Relaxed structures: Fm-3m LaP(100) on Ibam SiS2(010)

8 cells of LaP(100) on 5 of SiS2(010), with [010] along [10-2]; the film is strained by +3.1% and +2.1% in the plane and −0.4% along its normal. The learned potential PET-MAD placed the film on the substrate, for up to three pairs of terminations. DFT then relaxed up to 6 Å on each side of the interface, with the rest of the substrate held and the rest of the film rigid, and the same atoms of each slab alone.

The interface (64 La, 64 P, 80 S and 40 Si atoms), relaxed in r2SCAN+rVV10:
248
Lattice="-11.0491 5.5796 0 -5.5245 -11.1591 0 0 0 53.76" pbc="T T F"
S -8.289 -9.513 6.501
S -11.052 -7.218 6.504
S -5.527 -7.218 6.504
S -13.813 -3.933 6.501
S -8.289 -3.933 6.501
S -2.764 -3.933 6.501
S -11.052 -1.639 6.504
S -5.527 -1.639 6.504
S -8.289 1.646 6.501
S -11.052 3.941 6.504
Si -9.671 -8.367 7.654
Si -6.908 -8.366 7.654
Si -4.146 -8.367 7.654
Si -12.433 -2.786 7.654
Si -9.671 -2.788 7.654
Si -6.908 -2.786 7.654
Si -4.146 -2.788 7.654
Si -1.384 -2.786 7.654
Si -9.671 2.792 7.654
Si -6.908 2.793 7.654
S -5.527 -9.528 8.79
S -8.29 -7.212 8.796
S -11.052 -3.949 8.79
S -5.527 -3.949 8.79
S -13.814 -1.632 8.796
S -8.29 -1.632 8.796
S -2.765 -1.632 8.796
S -11.051 1.631 8.79
S -5.527 1.631 8.79
S -8.29 3.947 8.796
S -11.049 -6.747 11.364
S -5.524 -6.747 11.364
S -13.811 -4.412 11.364
S -8.287 -4.412 11.364
S -2.762 -4.412 11.364
S -11.049 -1.167 11.364
S -5.524 -1.167 11.364
S -8.287 1.167 11.364
S -2.762 1.167 11.364
S -11.049 4.412 11.364
Si -15.193 -5.579 12.493
Si -12.43 -5.579 12.493
Si -9.668 -5.58 12.493
Si -6.906 -5.579 12.493
Si -4.143 -5.58 12.493
Si -12.43 0 12.493
Si -9.668 0 12.493
Si -6.906 0 12.493
Si -4.143 0 12.493
Si -1.381 0 12.493
S -5.525 -9.992 13.621
S -13.811 -6.747 13.621
S -8.287 -6.747 13.621
S -11.049 -4.412 13.621
S -5.525 -4.412 13.621
S -13.811 -1.167 13.621
S -8.287 -1.167 13.621
S -2.762 -1.167 13.621
S -11.049 1.167 13.621
S -5.524 1.167 13.621
S -8.287 -9.537 16.111
S -11.049 -7.202 16.111
S -5.525 -7.202 16.111
S -13.811 -3.957 16.111
S -8.287 -3.957 16.111
S -2.762 -3.957 16.111
S -11.049 -1.623 16.111
S -5.524 -1.622 16.111
S -8.287 1.623 16.111
S -11.049 3.957 16.111
Si -9.668 -8.369 17.239
Si -6.906 -8.369 17.239
Si -4.143 -8.369 17.239
Si -12.43 -2.79 17.239
Si -9.668 -2.79 17.239
Si -6.906 -2.79 17.239
Si -4.143 -2.79 17.239
Si -1.381 -2.79 17.239
Si -9.668 2.79 17.239
Si -6.906 2.79 17.239
S -5.524 -9.537 18.368
S -8.287 -7.202 18.368
S -11.049 -3.957 18.368
S -5.524 -3.957 18.368
S -13.811 -1.623 18.368
S -8.287 -1.623 18.368
S -2.762 -1.622 18.368
S -11.049 1.623 18.368
S -5.524 1.622 18.368
S -8.287 3.957 18.368
S -11.146 -6.676 20.736
S -2.687 1.091 20.747
S -5.464 -6.895 20.847
S -13.829 -4.356 20.84
S -8.35 1.311 20.843
S -11.052 4.376 20.826
S -8.212 -4.503 20.942
S -2.888 -4.456 20.936
S -10.955 -1.108 20.944
S -5.629 -1.081 20.962
Si -9.683 -5.69 21.923
Si -15.202 -5.576 21.925
Si -4.147 0.1 21.932
Si -6.932 -5.86 21.997
Si -12.467 -5.546 21.971
Si -12.442 0.018 21.987
Si -1.366 -0.041 21.98
Si -6.898 0.284 22.021
Si -4.153 -5.743 22.095
Si -9.683 0.184 22.089
S -8.419 -7.098 22.891
S -5.399 1.51 22.913
S -13.843 -6.69 23.134
S -11.003 -4.471 23.105
S -2.829 -1.133 23.1
S -11.177 1.296 23.141
S -5.518 -10.061 23.156
S -13.7 -1.243 23.172
S -5.635 -4.902 23.409
S -8.218 -0.649 23.432
P -7.057 -9.685 26.335
La -15.299 -5.551 26.319
P -8.374 -5.5 26.341
P -13.946 -2.817 26.332
La -12.534 0.027 26.323
P -5.643 -0.024 26.348
P -11.128 2.872 26.331
La -9.774 -8.345 26.36
P -12.49 -7.001 26.352
La -5.634 -6.926 26.355
La -11.152 -4.176 26.368
P -4.169 -4.127 26.356
La -7.011 -2.759 26.372
P -9.838 -1.398 26.352
La -2.863 -1.353 26.369
La -8.387 1.402 26.359
La -7.008 -9.739 29.278
P -9.773 -8.343 29.27
La -12.54 -6.946 29.283
P -5.628 -6.937 29.261
P -15.3 -5.552 29.261
La -8.394 -5.551 29.286
P -11.159 -4.166 29.288
La -4.238 -4.158 29.285
La -13.917 -2.767 29.275
P -7.011 -2.763 29.269
La -9.784 -1.369 29.284
P -2.862 -1.359 29.291
P -12.535 0.026 29.26
La -5.628 0.025 29.288
P -8.396 1.411 29.263
La -11.155 2.822 29.276
P -7.011 -9.737 32.283
La -9.774 -8.342 32.283
P -12.536 -6.947 32.283
La -5.63 -6.947 32.283
La -15.298 -5.552 32.283
P -8.393 -5.552 32.283
La -11.155 -4.157 32.283
P -4.249 -4.157 32.283
P -13.917 -2.762 32.283
La -7.011 -2.762 32.283
P -9.774 -1.368 32.283
La -2.868 -1.368 32.283
La -12.536 0.027 32.283
P -5.63 0.027 32.283
La -8.393 1.422 32.283
P -11.155 2.817 32.283
La -7.011 -9.737 35.294
P -9.774 -8.342 35.294
La -12.536 -6.947 35.294
P -5.63 -6.947 35.294
P -15.298 -5.552 35.294
La -8.393 -5.552 35.294
P -11.155 -4.157 35.294
La -4.249 -4.157 35.294
La -13.917 -2.762 35.294
P -7.011 -2.762 35.294
La -9.774 -1.368 35.294
P -2.868 -1.368 35.294
P -12.536 0.027 35.294
La -5.63 0.027 35.294
P -8.393 1.422 35.294
La -11.155 2.817 35.294
P -7.011 -9.737 38.306
La -9.774 -8.342 38.306
P -12.536 -6.947 38.306
La -5.63 -6.947 38.306
La -15.298 -5.552 38.306
P -8.393 -5.552 38.306
La -11.155 -4.157 38.306
P -4.249 -4.157 38.306
P -13.917 -2.762 38.306
La -7.011 -2.762 38.306
P -9.774 -1.368 38.306
La -2.868 -1.368 38.306
La -12.536 0.027 38.306
P -5.63 0.027 38.306
La -8.393 1.422 38.306
P -11.155 2.817 38.306
La -7.011 -9.737 41.318
P -9.774 -8.342 41.318
La -12.536 -6.947 41.318
P -5.63 -6.947 41.318
P -15.298 -5.552 41.318
La -8.393 -5.552 41.318
P -11.155 -4.157 41.318
La -4.249 -4.157 41.318
La -13.917 -2.762 41.318
P -7.011 -2.762 41.318
La -9.774 -1.368 41.318
P -2.868 -1.368 41.318
P -12.536 0.027 41.318
La -5.63 0.027 41.318
P -8.393 1.422 41.318
La -11.155 2.817 41.318
P -7.018 -9.736 44.308
La -9.771 -8.335 44.289
P -12.543 -6.946 44.308
La -5.628 -6.941 44.289
P -8.399 -5.551 44.308
La -15.296 -5.546 44.289
La -11.153 -4.151 44.289
P -4.256 -4.156 44.308
P -13.924 -2.761 44.308
La -7.009 -2.756 44.289
P -9.78 -1.366 44.308
La -2.866 -1.361 44.289
La -12.534 0.034 44.289
P -5.637 0.029 44.308
La -8.39 1.429 44.289
P -11.161 2.818 44.308
La -7.01 -9.729 47.191
La -12.535 -6.939 47.191
La -8.391 -5.544 47.191
La -4.248 -4.149 47.191
La -13.916 -2.754 47.191
La -9.773 -1.359 47.191
La -5.629 0.035 47.191
La -11.154 2.825 47.191
P -9.771 -8.337 47.26
P -5.628 -6.942 47.26
P -15.296 -5.547 47.26
P -11.152 -4.152 47.26
P -7.009 -2.757 47.26
P -2.865 -1.362 47.26
P -12.533 0.033 47.26
P -8.39 1.428 47.26

The strained slab of Fm-3m LaP(100) alone (64 La and 64 P atoms), relaxed in r2SCAN+rVV10:
128
Lattice="-11.0491 5.5796 0 -5.5245 -11.1591 0 0 0 34.56" pbc="T T F"
P -7.011 -9.736 6.814
P -12.537 -6.948 6.814
P -8.393 -5.553 6.814
P -4.249 -4.157 6.814
P -13.918 -2.764 6.814
P -9.774 -1.369 6.814
P -5.63 0.026 6.814
P -11.155 2.815 6.814
La -9.775 -8.343 6.851
La -5.633 -6.949 6.851
La -15.299 -5.552 6.851
La -11.156 -4.157 6.851
La -7.013 -2.763 6.851
La -2.87 -1.37 6.851
La -12.537 0.027 6.851
La -8.394 1.422 6.851
La -7.013 -9.739 9.757
P -9.776 -8.344 9.757
La -12.537 -6.949 9.757
P -5.632 -6.949 9.757
P -15.3 -5.554 9.757
La -8.394 -5.554 9.757
P -11.156 -4.159 9.757
La -4.251 -4.159 9.757
La -13.918 -2.764 9.757
P -7.013 -2.764 9.757
La -9.775 -1.369 9.757
P -2.87 -1.369 9.757
P -12.538 0.025 9.757
La -5.632 0.025 9.757
P -8.394 1.42 9.757
La -11.156 2.816 9.757
P -7.013 -9.741 12.761
La -9.775 -8.346 12.761
P -12.537 -6.951 12.761
La -5.632 -6.951 12.761
La -15.3 -5.556 12.761
P -8.394 -5.556 12.761
La -11.156 -4.162 12.761
P -4.251 -4.162 12.761
P -13.919 -2.767 12.761
La -7.013 -2.767 12.761
P -9.775 -1.372 12.761
La -2.87 -1.372 12.761
La -12.537 0.023 12.761
P -5.632 0.023 12.761
La -8.394 1.418 12.761
P -11.156 2.813 12.761
La -7.013 -9.741 15.773
P -9.775 -8.346 15.773
La -12.537 -6.951 15.773
P -5.632 -6.951 15.773
P -15.3 -5.556 15.773
La -8.394 -5.556 15.773
P -11.156 -4.162 15.773
La -4.251 -4.162 15.773
La -13.919 -2.767 15.773
P -7.013 -2.767 15.773
La -9.775 -1.372 15.773
P -2.87 -1.372 15.773
P -12.537 0.023 15.773
La -5.632 0.023 15.773
P -8.394 1.418 15.773
La -11.156 2.813 15.773
P -7.013 -9.741 18.785
La -9.775 -8.346 18.785
P -12.537 -6.951 18.785
La -5.632 -6.951 18.785
La -15.3 -5.556 18.785
P -8.394 -5.556 18.785
La -11.156 -4.162 18.785
P -4.251 -4.162 18.785
P -13.919 -2.767 18.785
La -7.013 -2.767 18.785
P -9.775 -1.372 18.785
La -2.87 -1.372 18.785
La -12.537 0.023 18.785
P -5.632 0.023 18.785
La -8.394 1.418 18.785
P -11.156 2.813 18.785
La -7.013 -9.741 21.797
P -9.775 -8.346 21.797
La -12.537 -6.951 21.797
P -5.632 -6.951 21.797
P -15.3 -5.556 21.797
La -8.394 -5.556 21.797
P -11.156 -4.162 21.797
La -4.251 -4.162 21.797
La -13.919 -2.767 21.797
P -7.013 -2.767 21.797
La -9.775 -1.372 21.797
P -2.87 -1.372 21.797
P -12.537 0.023 21.797
La -5.632 0.023 21.797
P -8.394 1.418 21.797
La -11.156 2.813 21.797
P -7.02 -9.74 24.786
La -9.773 -8.34 24.768
P -12.544 -6.95 24.786
La -5.63 -6.945 24.768
P -8.401 -5.555 24.786
La -15.298 -5.55 24.768
La -11.154 -4.155 24.768
P -4.257 -4.16 24.786
P -13.925 -2.765 24.786
La -7.011 -2.76 24.768
P -9.782 -1.37 24.786
La -2.868 -1.365 24.768
La -12.535 0.03 24.768
P -5.638 0.024 24.786
La -8.392 1.425 24.768
P -11.163 2.814 24.786
La -7.012 -9.733 27.67
P -9.773 -8.341 27.739
La -12.536 -6.943 27.67
P -5.629 -6.946 27.739
P -15.297 -5.551 27.739
La -8.393 -5.548 27.67
P -11.154 -4.156 27.739
La -4.25 -4.154 27.67
La -13.918 -2.759 27.67
P -7.01 -2.761 27.739
La -9.774 -1.364 27.67
P -2.867 -1.366 27.739
P -12.535 0.029 27.739
La -5.631 0.031 27.67
P -8.392 1.423 27.739
La -11.155 2.821 27.67
